Relaxed structures: Fm-3m LaS(100) on C2/m TiO(20-1)

3 cells of LaS(100) on 2 of TiO(20-1), with [011] along [010]; the film is strained by +0.8% and −0.5% in the plane and +0.1% along its normal. The learned potential PET-MAD placed the film on the substrate, for up to three pairs of terminations. DFT then relaxed up to 6 Å on each side of the interface, with the rest of the substrate held and the rest of the film rigid, and the same atoms of each slab alone.

The interface (12 La, 30 O, 12 S and 30 Ti atoms), relaxed in r2SCAN+rVV10:
84
Lattice="4.1283 0 0 0 12.5443 0 0 0 35.84" pbc="T T F"
O 4.12 1.949 6.984
O 2.057 4.112 6.966
O 2.055 8.221 6.984
O 4.121 10.384 6.966
Ti 2.053 2.026 7.313
Ti 2.052 6.131 7.295
Ti 4.117 8.298 7.313
Ti 4.116 12.403 7.295
Ti 4.121 4.067 7.373
Ti 2.057 10.34 7.373
Ti 0 2.046 9.216
Ti 4.124 6.106 9.167
Ti 2.064 8.319 9.216
Ti 2.06 12.378 9.167
O 2.064 1.974 9.31
O 4.118 4.082 9.305
O 2.059 6.196 9.306
O 0 8.246 9.31
O 2.054 10.354 9.305
O 4.123 12.468 9.306
Ti 0.001 4.036 11.331
O 0.001 6.154 11.3
Ti 2.065 10.308 11.331
O 2.065 12.426 11.3
Ti 2.058 1.984 11.351
O 2.063 4.091 11.42
Ti 2.066 6.209 11.365
Ti 4.122 8.256 11.351
O 4.127 10.364 11.42
Ti 0.002 12.481 11.365
Ti 4.121 1.889 13.248
Ti 2.065 8.179 13.239
O 2.057 2.09 13.393
O 4.122 4.029 13.369
O 2.068 6.204 13.382
O 4.127 8.39 13.402
O 2.065 10.306 13.411
O 4.117 12.467 13.415
Ti 2.057 4.219 13.521
Ti 0.002 10.494 13.557
O 4.106 2.034 15.361
Ti 0.017 4.146 15.394
Ti 2.072 6.207 15.432
O 4.119 6.272 15.414
O 2.077 8.314 15.364
Ti 2.04 2.101 15.461
Ti 0.01 8.409 15.505
Ti 2.053 10.413 15.495
O 2.044 12.518 15.539
Ti 4.1 12.463 15.485
Ti 1.987 4.192 17.293
O 4.064 4.16 17.435
O 2.128 2.172 17.499
Ti 0.165 6.206 17.455
O 2.18 6.273 17.493
O 4.095 8.23 17.535
Ti 0.124 10.162 17.532
O 2.124 10.616 17.548
O 4.04 12.315 17.53
Ti 1.836 0.298 17.602
La 3.159 3.022 19.779
La 2.872 7.466 19.754
S 0.922 5.274 19.983
La 3.026 11.509 20.028
S 1.042 1.014 20.064
S 0.879 9.472 20.1
S 3.01 3.188 22.793
S 2.985 7.36 22.792
La 0.933 5.271 22.935
S 2.995 11.548 22.915
La 0.95 1.101 22.983
La 0.915 9.449 23.002
S 0.93 1.093 25.825
La 2.996 3.184 25.834
S 0.93 5.275 25.825
La 2.996 7.365 25.834
S 0.93 9.456 25.825
La 2.996 11.547 25.834
La 0.93 1.095 28.629
La 0.93 5.276 28.629
La 0.93 9.458 28.629
S 2.996 3.185 28.876
S 2.996 7.367 28.876
S 2.996 11.548 28.876

The strained slab of Fm-3m LaS(100) alone (12 La and 12 S atoms), relaxed in r2SCAN+rVV10:
24
Lattice="4.1283 0 0 0 12.5443 0 0 0 22.4" pbc="T T F"
S 0.908 1.126 6.708
S 0.908 5.308 6.708
S 0.908 9.489 6.708
La 2.972 3.217 6.965
La 2.972 7.399 6.965
La 2.972 11.58 6.965
La 0.909 1.124 9.755
S 2.973 3.215 9.754
La 0.909 5.306 9.756
S 2.973 7.397 9.754
La 0.909 9.488 9.756
S 2.973 11.578 9.754
S 0.909 1.123 12.652
La 2.975 3.213 12.662
S 0.909 5.304 12.652
La 2.975 7.395 12.662
S 0.909 9.486 12.652
La 2.975 11.576 12.662
La 0.909 1.124 15.457
La 0.909 5.306 15.457
La 0.909 9.487 15.457
S 2.974 3.215 15.704
S 2.974 7.396 15.704
S 2.974 11.578 15.704

The interface (12 La, 30 O, 12 S and 30 Ti atoms), relaxed in r2SCAN+rVV10:
84
Lattice="4.1283 0 0 0 12.5443 0 0 0 35.84" pbc="T T F"
O 4.122 0.028 6.92
O 2.061 1.86 6.93
O 4.119 4.126 6.949
O 2.058 6.3 6.92
O 4.125 8.132 6.93
O 2.055 10.398 6.949
Ti 4.124 6.035 7.025
Ti 2.06 12.308 7.025
Ti 4.122 2.164 7.061
Ti 2.058 8.437 7.061
Ti 2.06 2.054 8.989
Ti 4.126 4.051 8.993
Ti 2.061 6.241 9.006
O 4.125 6.194 8.995
Ti 4.124 8.326 8.989
Ti 2.062 10.323 8.993
O 2.061 12.466 8.995
Ti 4.125 12.513 9.006
O 2.061 4.139 9.08
O 4.125 10.411 9.08
Ti 4.125 1.941 10.956
Ti 2.061 8.213 10.956
O 2.061 2.069 11.07
O 0 4.072 11.077
O 2.058 6.206 11.078
O 4.125 8.341 11.07
O 2.064 10.344 11.077
O 4.122 12.478 11.078
Ti 2.064 4.197 11.187
Ti 0 10.469 11.187
O 4.128 2.026 13.064
Ti 2.062 2.111 13.127
Ti 0.008 4.134 13.133
Ti 2.081 6.16 13.097
O 2.068 8.289 13.062
Ti 0.004 8.383 13.125
Ti 2.055 10.4 13.123
Ti 4.116 12.439 13.053
O 0.016 6.244 13.217
O 2.052 12.511 13.16
Ti 4.103 10.343 15.109
O 4.102 12.467 15.072
O 2.074 2.075 15.18
Ti 2.084 4.055 15.227
O 0.013 4.228 15.184
O 2.114 6.161 15.183
O 0.027 8.363 15.156
O 2.052 10.51 15.19
Ti 2.042 0.095 15.273
Ti 0.051 6.368 15.36
Ti 4.108 0.023 17.038
Ti 0.092 8.309 17.104
Ti 2.012 2.086 17.201
Ti 0.163 4.053 17.205
Ti 2.036 6.406 17.228
O 4.096 10.468 17.225
Ti 2.024 10.763 17.273
O 4.066 1.978 17.407
O 2.208 4.224 17.35
O 2.178 8.499 17.435
S 1.173 2.866 19.947
S 1.111 7.021 19.876
S 1.185 11.197 19.886
La 3.265 0.79 20.002
La 3.143 4.967 19.987
La 3.119 9.078 19.971
S 3.249 0.686 22.867
La 1.187 2.795 22.904
S 3.255 4.896 22.864
La 1.171 6.988 22.864
S 3.25 9.066 22.853
La 1.191 11.147 22.863
La 3.248 0.693 25.784
S 1.182 2.784 25.775
La 3.248 4.874 25.784
S 1.182 6.965 25.775
La 3.248 9.056 25.784
S 1.182 11.147 25.775
La 1.182 2.785 28.579
La 1.182 6.967 28.579
La 1.182 11.148 28.579
S 3.248 0.694 28.826
S 3.248 4.876 28.826
S 3.248 9.057 28.826
